Relaxed structures: Au(111) on SrMoO4(112) (scheelite structure)

The metal film is strained to fit the substrate, and the learned potential PET-MAD placed it. DFT then relaxed the substrate's upper half and the film's two nearest planes, with the rest of the film rigid.

The substrate's slab alone (12 Mo, 48 O and 12 Sr atoms), relaxed in r2SCAN+rVV10:
72
Lattice="-7.6151 7.0613 0 -7.6151 -7.0613 0 0 0 30.0282" pbc="T T F"
O -9.287 -0.771 5.5
O -1.672 -0.771 5.5
O -8.986 -4.62 6.338
O -8.986 2.441 6.338
O -7.15 -2.454 6.569
O -7.15 4.608 6.569
O -6.095 -5.081 6.823
O -6.095 1.98 6.823
Mo -7.544 -4.057 7.159
Mo -9.571 -0.568 7.163
Mo -1.956 -0.568 7.163
Sr -11.322 2.868 7.239
Sr -3.707 2.868 7.239
Mo -7.544 3.004 7.159
Sr -13.449 -0.481 7.258
Sr -5.834 -0.481 7.258
O -11.066 0.44 7.301
O -3.451 0.44 7.301
O -10.024 -2.161 7.852
O -2.409 -2.161 7.852
O -8.104 0.089 7.988
O -0.489 0.089 7.988
O -5.301 -2.66 8.649
O -5.301 4.401 8.649
O -7.912 -4.037 8.914
O -7.912 3.024 8.914
O -12.864 0.282 9.538
O -5.249 0.282 9.538
O -11.057 2.499 9.692
O -3.442 2.499 9.692
O -9.989 -0.118 10.152
O -2.374 -0.118 10.152
Sr -7.615 -6.159 10.372
Sr -9.519 -2.629 10.372
Mo -5.711 -2.628 10.372
Mo -11.423 0.902 10.372
Sr -7.615 0.902 10.372
Mo -3.808 0.902 10.372
Sr -9.519 4.433 10.372
Mo -5.711 4.433 10.372
O -7.131 -1.6 10.598
O -7.131 5.461 10.598
O -6.075 -4.222 11.068
O -6.075 2.84 11.068
O -11.883 -2.009 11.204
O -4.268 -2.009 11.204
O -9.222 -4.749 11.831
O -9.222 2.312 11.831
O -11.832 0.934 12.095
O -4.216 0.934 12.095
O -9.023 -1.814 12.755
O -9.023 5.247 12.755
O -14.722 0.436 12.895
O -7.106 0.436 12.895
Sr -5.809 -4.592 13.512
O -6.063 -2.163 13.453
Sr -11.295 -1.246 13.484
Sr -3.68 -1.246 13.484
Sr -5.809 2.469 13.512
O -6.063 4.898 13.453
Mo -9.588 -4.73 13.586
Mo -7.559 -1.157 13.585
Mo -9.588 2.331 13.586
Mo -7.559 5.904 13.585
O -11.036 -3.705 13.923
O -11.036 3.356 13.923
O -9.982 0.728 14.176
O -2.367 0.728 14.176
O -8.147 -4.168 14.406
O -8.147 2.893 14.406
O -7.85 -0.954 15.246
O -7.85 6.108 15.246

The strained film alone (60 Au atoms), relaxed in r2SCAN+rVV10:
60
Lattice="-7.6151 7.0613 0 -7.6151 -7.0613 0 0 0 30.0282" pbc="T T F"
Au -7.699 -5.972 17.393
Au -10.237 -4.56 17.393
Au -5.16 -4.56 17.393
Au -7.699 -3.148 17.393
Au -10.237 -1.736 17.393
Au -5.16 -1.736 17.393
Au -12.775 -0.323 17.393
Au -7.699 -0.323 17.393
Au -2.622 -0.323 17.393
Au -10.237 1.089 17.393
Au -5.16 1.089 17.393
Au -7.699 2.501 17.393
Au -10.237 3.913 17.393
Au -5.16 3.913 17.393
Au -7.699 5.326 17.393
Au -8.563 -4.56 19.824
Au -11.101 -3.147 19.824
Au -6.024 -3.147 19.824
Au -8.563 -1.735 19.824
Au -3.486 -1.735 19.824
Au -11.101 -0.323 19.824
Au -6.024 -0.323 19.824
Au -0.948 -0.323 19.824
Au -13.639 1.089 19.824
Au -8.563 1.089 19.824
Au -3.486 1.089 19.824
Au -11.101 2.502 19.824
Au -6.024 2.502 19.824
Au -8.563 3.914 19.824
Au -6.024 5.326 19.824
Au -6.894 -4.562 22.184
Au -9.432 -3.149 22.184
Au -4.356 -3.149 22.184
Au -11.971 -1.737 22.184
Au -6.894 -1.737 22.184
Au -14.509 -0.325 22.184
Au -9.432 -0.325 22.184
Au -4.356 -0.325 22.184
Au -11.971 1.087 22.184
Au -6.894 1.087 22.184
Au -1.817 1.087 22.184
Au -9.432 2.5 22.184
Au -4.356 2.5 22.184
Au -6.894 3.912 22.184
Au -9.432 5.324 22.184
Au -7.74 -5.974 24.552
Au -10.279 -4.562 24.552
Au -5.202 -4.562 24.552
Au -7.74 -3.149 24.552
Au -10.279 -1.737 24.552
Au -5.202 -1.737 24.552
Au -12.817 -0.325 24.552
Au -7.74 -0.325 24.552
Au -2.663 -0.325 24.552
Au -10.278 1.087 24.552
Au -5.202 1.087 24.552
Au -7.74 2.5 24.552
Au -10.278 3.912 24.552
Au -5.202 3.912 24.552
Au -7.74 5.324 24.552
